Relaxed structures from a DFT study of interstitial F at the Σ11 (113)[1-10] symmetric tilt grain boundary in L12 Al3Sc

They can include metastable forms and reference structures, such as a clean host or a free molecule. Learned potentials proposed many of the starting structures, and made any amorphous part.

A slab (Al132FSc44), relaxed in r2SCAN with the first 24 atoms held:
177
Lattice="11.5587 0 0 -2.8897 9.5839 0 0 0 39.16" pbc="T T F"
Sc -1.445 7.403 18.724
Sc 4.334 7.403 18.724
Al -0.007 2.579 18.839
Al 2.896 2.579 18.839
Al 5.773 2.579 18.839
Al 8.675 2.579 18.839
Al 1.444 7.412 18.81
Al 7.224 7.412 18.81
Al 4.334 4.71 20.189
Al 10.114 4.71 20.189
Sc 1.444 4.84 20.193
Sc 7.224 4.84 20.193
Al 0.034 9.574 20.193
Al 2.855 9.574 20.193
Al 5.814 9.574 20.193
Al 8.635 9.574 20.193
Al -0.008 2.581 21.546
Al 2.897 2.581 21.546
Al 5.772 2.581 21.546
Al 8.677 2.581 21.546
Al 1.444 7.412 21.581
Al 7.224 7.412 21.581
Sc -1.445 7.401 21.663
Sc 4.334 7.401 21.663
F 3.102 4.796 5.158
Sc 1.475 4.763 6.443
Sc 7.227 4.723 6.514
Al -1.445 4.983 6.541
Al 4.342 4.977 6.501
Al 2.82 9.542 6.599
Al 0.102 9.563 6.601
Al 5.865 9.581 6.578
Al 8.595 9.569 6.586
Al 1.46 2.124 7.554
Al 7.237 2.1 7.571
Al 0.023 6.99 7.637
Al 5.787 7.023 7.559
Al 8.652 6.997 7.608
Sc 4.366 2.212 7.725
Sc 10.122 2.251 7.657
Al 2.864 7.002 7.716
Al 0.013 4.37 8.921
Al 2.894 4.371 8.902
Al 8.693 4.369 8.939
Al 5.814 4.326 8.963
Sc -1.439 9.127 8.98
Al 1.452 9.146 9.011
Sc 4.343 9.13 8.995
Al 7.23 9.164 8.983
Al 0.017 1.76 10.146
Al -1.448 6.515 10.119
Al 4.325 6.518 10.13
Al 5.8 1.744 10.178
Al 2.877 1.756 10.158
Al 8.666 1.763 10.153
Sc 1.441 6.516 10.241
Sc 7.215 6.516 10.181
Al 1.447 3.923 11.434
Sc 4.333 3.927 11.407
Al 7.23 3.927 11.43
Sc 10.125 3.927 11.42
Al -0.006 8.705 11.433
Al 2.901 8.706 11.443
Al 5.778 8.703 11.423
Al 8.676 8.7 11.42
Sc 1.445 1.315 12.644
Al 4.338 1.315 12.649
Al 10.118 1.313 12.641
Sc 7.233 1.316 12.652
Al -0.007 6.096 12.67
Al 2.897 6.095 12.67
Al 5.777 6.096 12.661
Al 8.67 6.095 12.657
Al 0 3.49 13.893
Al 2.898 3.488 13.893
Al 5.779 3.493 13.889
Al 8.676 3.491 13.894
Al -1.447 8.282 13.895
Sc 1.444 8.284 13.891
Al 4.335 8.281 13.896
Sc 7.223 8.285 13.88
Al 0.001 0.883 15.119
Al 2.887 0.881 15.121
Al 5.782 0.882 15.122
Al 8.667 0.879 15.121
Al 1.446 5.668 15.144
Al 7.224 5.67 15.138
Sc -1.444 5.662 15.16
Sc 4.336 5.663 15.16
Al 0.002 7.849 16.344
Al 2.887 7.849 16.343
Al 5.782 7.849 16.343
Al 8.666 7.849 16.341
Sc 1.446 3.051 16.358
Al 4.335 3.052 16.385
Sc 7.226 3.053 16.357
Al 10.115 3.052 16.387
Sc 4.334 0.418 17.576
Sc 10.113 0.418 17.575
Al 1.445 0.47 17.633
Al 7.225 0.47 17.634
Al 0.01 5.196 17.64
Al 2.881 5.196 17.641
Al 5.789 5.197 17.639
Al 8.659 5.197 17.64
Al 0.009 5.197 22.746
Al 2.88 5.197 22.745
Al 5.789 5.197 22.746
Al 8.659 5.197 22.745
Sc 4.334 0.42 22.807
Sc 10.114 0.42 22.807
Al 1.445 0.47 22.754
Al 7.224 0.47 22.754
Sc 1.445 3.051 24.02
Al 4.335 3.053 24.006
Sc 7.224 3.051 24.02
Al 10.114 3.053 24.007
Al 8.667 7.854 24.05
Al 0.001 7.854 24.051
Al 2.888 7.854 24.05
Al 5.78 7.854 24.05
Sc -1.445 5.668 25.232
Al 1.445 5.673 25.229
Sc 4.334 5.668 25.232
Al 7.224 5.673 25.228
Al 0.004 0.879 25.263
Al 2.886 0.879 25.264
Al 5.783 0.879 25.263
Al 8.665 0.88 25.264
Al 0.005 3.493 26.49
Al 2.885 3.493 26.49
Al 5.784 3.493 26.49
Al 8.664 3.493 26.49
Al -1.445 8.278 26.523
Sc 1.445 8.29 26.511
Al 4.335 8.278 26.523
Sc 7.224 8.29 26.511
Sc 1.445 1.318 27.739
Al 4.334 1.319 27.719
Sc 7.224 1.318 27.739
Al 10.114 1.319 27.719
Al 0.007 6.089 27.718
Al 2.883 6.089 27.717
Al 5.786 6.089 27.718
Al 8.663 6.089 27.717
Sc 4.334 3.908 28.937
Sc 10.113 3.908 28.937
Al 1.444 3.902 29.03
Al 7.224 3.902 29.03
Al 0.012 8.73 29.002
Al 2.877 8.73 29.004
Al 5.791 8.73 29.002
Al 8.656 8.73 29.004
Al -0.001 1.753 30.218
Al 2.889 1.753 30.219
Al 5.779 1.753 30.218
Al 8.668 1.753 30.219
Al -1.445 6.541 30.157
Sc 1.445 6.509 30.168
Al 4.334 6.541 30.157
Sc 7.224 6.509 30.168
Al -0.025 4.38 31.532
Al 2.914 4.38 31.531
Al 5.754 4.38 31.531
Al 8.693 4.38 31.531
Sc -1.445 9.215 31.492
Sc 4.334 9.215 31.492
Al 1.445 9.074 31.6
Al 7.224 9.074 31.6
Al 1.445 2.37 32.603
Al 7.224 2.37 32.603
Al -0.083 6.943 32.563
Al 2.972 6.942 32.561
Al 5.695 6.943 32.563
Al 8.752 6.942 32.561
Sc 4.334 2.116 32.66
Sc 10.114 2.116 32.66

A slab (Al132FSc44), relaxed in r2SCAN with the first 24 atoms held:
177
Lattice="11.5587 0 0 -2.8897 9.5839 0 0 0 39.16" pbc="T T F"
Sc -1.445 7.403 18.724
Sc 4.334 7.403 18.724
Al -0.007 2.579 18.839
Al 2.896 2.579 18.839
Al 5.773 2.579 18.839
Al 8.675 2.579 18.839
Al 1.444 7.412 18.81
Al 7.224 7.412 18.81
Al 4.334 4.71 20.189
Al 10.114 4.71 20.189
Sc 1.444 4.84 20.193
Sc 7.224 4.84 20.193
Al 0.034 9.574 20.193
Al 2.855 9.574 20.193
Al 5.814 9.574 20.193
Al 8.635 9.574 20.193
Al -0.008 2.581 21.546
Al 2.897 2.581 21.546
Al 5.772 2.581 21.546
Al 8.677 2.581 21.546
Al 1.444 7.412 21.581
Al 7.224 7.412 21.581
Sc -1.445 7.401 21.663
Sc 4.334 7.401 21.663
Sc 1.446 4.728 6.496
Sc 7.226 4.728 6.496
Al -1.443 4.983 6.55
Al 4.336 4.983 6.549
Al 0.082 9.555 6.59
Al 2.809 9.556 6.589
Al 5.862 9.555 6.59
Al 8.589 9.556 6.589
Al 1.446 2.104 7.559
Al 7.225 2.104 7.559
Al 0.027 6.991 7.623
Al 2.866 6.991 7.622
Al 5.806 6.991 7.623
Al 8.645 6.991 7.622
Sc 4.336 2.244 7.658
Sc 10.115 2.244 7.658
Al 0 4.364 8.935
Al 2.891 4.364 8.937
Al 5.779 4.364 8.935
Al 8.671 4.364 8.937
Sc -1.444 9.121 8.988
Sc 4.336 9.121 8.988
Al 1.446 9.154 8.992
Al 7.225 9.154 8.992
Al 2.878 1.758 10.149
Al 8.658 1.758 10.149
Al -1.444 6.513 10.123
Al 4.335 6.513 10.123
Al 0.013 1.758 10.15
Al 5.793 1.759 10.15
Sc 1.446 6.519 10.216
Sc 7.225 6.519 10.216
Al 1.446 3.928 11.432
Sc 4.335 3.928 11.42
Al 7.225 3.927 11.432
Sc 10.115 3.928 11.42
Al -0.004 8.705 11.428
Al 2.897 8.705 11.428
Al 5.775 8.705 11.428
Al 8.676 8.705 11.428
Sc 1.446 1.318 12.644
Al 4.335 1.312 12.64
Sc 7.225 1.318 12.644
Al 10.115 1.312 12.64
Al -0.005 6.098 12.665
Al 2.897 6.099 12.665
Al 5.774 6.098 12.665
Al 8.676 6.099 12.666
Al -0.003 3.491 13.894
Al 2.894 3.491 13.894
Al 5.776 3.491 13.894
Al 8.673 3.491 13.894
Al -1.444 8.283 13.896
Sc 1.445 8.287 13.885
Al 4.335 8.283 13.895
Sc 7.224 8.287 13.885
Al 0.002 0.883 15.119
Al 2.888 0.882 15.119
Al 5.781 0.883 15.119
Al 8.667 0.882 15.119
Al 1.445 5.669 15.14
Al 7.225 5.669 15.141
Sc -1.444 5.663 15.162
Sc 4.335 5.663 15.162
Al 2.887 7.85 16.342
Al 5.782 7.85 16.343
Al 0.002 7.85 16.343
Al 8.666 7.85 16.342
Sc 1.445 3.052 16.358
Al 4.335 3.052 16.385
Sc 7.224 3.052 16.357
Al 10.114 3.052 16.386
Sc 4.334 0.418 17.575
Sc 10.113 0.418 17.576
Al 1.445 0.47 17.634
Al 7.224 0.47 17.633
Al 0.01 5.196 17.64
Al 2.88 5.196 17.641
Al 5.789 5.196 17.64
Al 8.659 5.196 17.641
Al 0.01 5.197 22.746
Al 2.88 5.198 22.746
Al 5.788 5.197 22.746
Al 8.659 5.197 22.745
Sc 4.335 0.419 22.806
Sc 10.114 0.419 22.806
Al 1.444 0.47 22.754
Al 7.224 0.47 22.754
Sc 1.446 3.052 24.021
Al 4.335 3.052 24.007
Sc 7.223 3.052 24.022
Al 10.114 3.052 24.008
Al 5.78 7.855 24.05
Al 8.667 7.855 24.049
Al 0.001 7.856 24.051
Al 2.888 7.855 24.051
Sc -1.445 5.669 25.231
Al 1.445 5.675 25.228
Sc 4.334 5.667 25.232
Al 7.224 5.675 25.227
Al 0.004 0.879 25.261
Al 2.886 0.879 25.265
Al 5.783 0.879 25.264
Al 8.665 0.88 25.262
Al 0.005 3.493 26.488
Al 2.884 3.492 26.493
Al 5.785 3.492 26.493
Al 8.665 3.493 26.488
Al -1.444 8.281 26.522
Sc 1.445 8.295 26.515
Al 4.335 8.28 26.522
Sc 7.224 8.293 26.511
Sc 1.446 1.319 27.738
Al 4.335 1.319 27.734
Sc 7.224 1.319 27.738
Al 10.114 1.321 27.714
Al 0.009 6.091 27.717
Al 2.882 6.091 27.717
Al 5.788 6.09 27.717
Al 8.662 6.09 27.716
Sc 4.334 3.909 28.929
Sc 10.114 3.911 28.933
Al 1.446 3.897 29.042
Al 7.222 3.896 29.043
Al 0.015 8.738 29.008
Al 2.876 8.735 29.009
Al 5.791 8.73 29
Al 8.656 8.733 29.001
Al -1.443 6.545 30.149
Al -0.002 1.755 30.21
Al 8.67 1.751 30.213
Sc 1.445 6.511 30.166
Al 4.334 6.531 30.151
Sc 7.225 6.509 30.169
Al 2.905 1.761 30.261
Al 5.766 1.758 30.26
Al -0.027 4.387 31.531
Al 2.914 4.365 31.529
Al 5.757 4.359 31.529
Al 8.694 4.382 31.53
Sc -1.456 9.215 31.484
Sc 4.346 9.201 31.485
Al 1.446 9.092 31.584
Al 7.224 9.066 31.599
Al 7.268 2.349 32.58
Al 1.403 2.358 32.579
Al 2.967 6.939 32.556
Al 5.691 6.924 32.559
Al 8.762 6.94 32.556
Al -0.082 6.957 32.557
Sc 10.115 2.107 32.669
Sc 4.334 2.107 32.956
F 4.336 2.047 34.791

A slab (Al132FSc44), relaxed in r2SCAN with the first 24 atoms held:
177
Lattice="11.5587 0 0 -2.8897 9.5839 0 0 0 39.16" pbc="T T F"
Sc -1.445 7.403 18.724
Sc 4.334 7.403 18.724
Al -0.007 2.579 18.839
Al 2.896 2.579 18.839
Al 5.773 2.579 18.839
Al 8.675 2.579 18.839
Al 1.444 7.412 18.81
Al 7.224 7.412 18.81
Al 4.334 4.71 20.189
Al 10.114 4.71 20.189
Sc 1.444 4.84 20.193
Sc 7.224 4.84 20.193
Al 0.034 9.574 20.193
Al 2.855 9.574 20.193
Al 5.814 9.574 20.193
Al 8.635 9.574 20.193
Al -0.008 2.581 21.546
Al 2.897 2.581 21.546
Al 5.772 2.581 21.546
Al 8.677 2.581 21.546
Al 1.444 7.412 21.581
Al 7.224 7.412 21.581
Sc -1.445 7.401 21.663
Sc 4.334 7.401 21.663
Sc 1.446 4.728 6.496
Sc 7.225 4.728 6.496
Al -1.443 4.983 6.549
Al 4.336 4.983 6.549
Al 0.082 9.555 6.59
Al 2.809 9.556 6.589
Al 5.861 9.555 6.59
Al 8.588 9.556 6.589
Al 1.445 2.104 7.559
Al 7.225 2.104 7.559
Al 0.026 6.991 7.623
Al 2.865 6.991 7.622
Al 5.806 6.991 7.623
Al 8.645 6.991 7.622
Sc 4.335 2.244 7.658
Sc 10.115 2.244 7.658
Al 0 4.364 8.935
Al 2.891 4.364 8.937
Al 5.779 4.364 8.935
Al 8.67 4.364 8.937
Sc -1.444 9.121 8.988
Sc 4.335 9.121 8.988
Al 1.446 9.154 8.992
Al 7.225 9.154 8.992
Al 2.878 1.758 10.149
Al 8.658 1.758 10.149
Al -1.444 6.513 10.123
Al 4.335 6.513 10.123
Al 0.013 1.758 10.15
Al 5.792 1.758 10.15
Sc 1.446 6.519 10.216
Sc 7.225 6.519 10.216
Al 1.446 3.927 11.433
Sc 4.335 3.928 11.42
Al 7.225 3.927 11.432
Sc 10.115 3.928 11.42
Al -0.005 8.705 11.428
Al 2.897 8.705 11.428
Al 5.775 8.705 11.428
Al 8.676 8.705 11.428
Sc 1.445 1.318 12.644
Al 4.335 1.312 12.64
Sc 7.225 1.318 12.644
Al 10.114 1.313 12.64
Al -0.005 6.098 12.665
Al 2.896 6.099 12.666
Al 5.774 6.098 12.666
Al 8.676 6.099 12.666
Al -0.003 3.491 13.894
Al 2.894 3.491 13.894
Al 5.776 3.491 13.894
Al 8.673 3.491 13.894
Al -1.445 8.283 13.896
Sc 1.445 8.287 13.885
Al 4.335 8.283 13.896
Sc 7.224 8.287 13.885
Al 0.002 0.883 15.119
Al 2.887 0.882 15.119
Al 5.781 0.883 15.119
Al 8.667 0.883 15.119
Al 1.445 5.669 15.141
Al 7.224 5.669 15.141
Sc -1.444 5.663 15.163
Sc 4.335 5.663 15.163
Al 0.003 7.85 16.343
Al 2.887 7.85 16.342
Al 8.666 7.85 16.342
Al 5.782 7.85 16.343
Sc 1.445 3.052 16.358
Al 4.335 3.052 16.386
Sc 7.224 3.052 16.358
Al 10.114 3.052 16.385
Sc 4.334 0.418 17.576
Sc 10.113 0.418 17.576
Al 1.445 0.47 17.634
Al 7.224 0.47 17.634
Al 0.01 5.196 17.64
Al 2.88 5.196 17.641
Al 5.789 5.196 17.64
Al 8.659 5.197 17.641
Al 0.01 5.196 22.746
Al 2.88 5.196 22.746
Al 5.788 5.196 22.746
Al 8.659 5.196 22.745
Sc 4.334 0.42 22.806
Sc 10.114 0.42 22.806
Al 1.445 0.471 22.753
Al 7.224 0.47 22.753
Sc 1.445 3.053 24.026
Al 4.334 3.053 24.008
Sc 7.224 3.05 24.021
Al 10.114 3.051 24.009
Al 0.001 7.855 24.049
Al 2.887 7.854 24.048
Al 5.779 7.854 24.048
Al 8.669 7.854 24.048
Sc -1.441 5.667 25.231
Al 1.445 5.673 25.232
Sc 4.331 5.668 25.232
Al 7.224 5.672 25.224
Al 0.005 0.879 25.264
Al 2.886 0.881 25.264
Al 5.781 0.88 25.262
Al 8.664 0.878 25.262
Al 0.006 3.495 26.498
Al 2.884 3.497 26.499
Al 5.782 3.492 26.492
Al 8.665 3.49 26.492
Al -1.44 8.277 26.52
Sc 1.444 8.292 26.504
Al 4.329 8.277 26.52
Sc 7.224 8.287 26.504
Sc 1.447 1.318 27.744
Al 4.334 1.317 27.722
Sc 7.221 1.314 27.74
Al 10.113 1.316 27.718
Al 0.011 6.092 27.733
Al 2.878 6.091 27.733
Al 5.784 6.085 27.707
Al 8.665 6.085 27.706
Sc 4.337 3.909 28.948
Sc 10.11 3.908 28.944
Al 1.445 3.906 29.049
Al 7.222 3.894 29.029
Al 0.018 8.729 29.005
Al 2.869 8.731 29.007
Al 5.783 8.727 28.987
Al 8.665 8.726 28.986
Al -1.448 6.538 30.139
Al 4.337 6.541 30.139
Sc 7.224 6.517 30.133
Al 2.892 1.744 30.232
Al 5.78 1.746 30.227
Al 0.002 1.751 30.22
Al 8.66 1.751 30.217
Sc 1.444 6.518 30.215
Al -0.023 4.367 31.543
Al 2.908 4.37 31.548
Al 5.762 4.403 31.534
Al 8.687 4.399 31.529
Al 7.222 9.095 31.477
Sc -1.453 9.191 31.49
Sc 4.342 9.195 31.492
Al 1.445 9.049 31.662
Al 1.444 2.341 32.61
Al 7.224 2.361 32.595
Al -0.172 6.907 32.583
Al 3.064 6.908 32.582
Al 5.813 6.957 32.63
Al 8.633 6.956 32.627
Sc 4.341 2.122 32.668
Sc 10.105 2.112 32.654
F 7.225 6.83 33.865
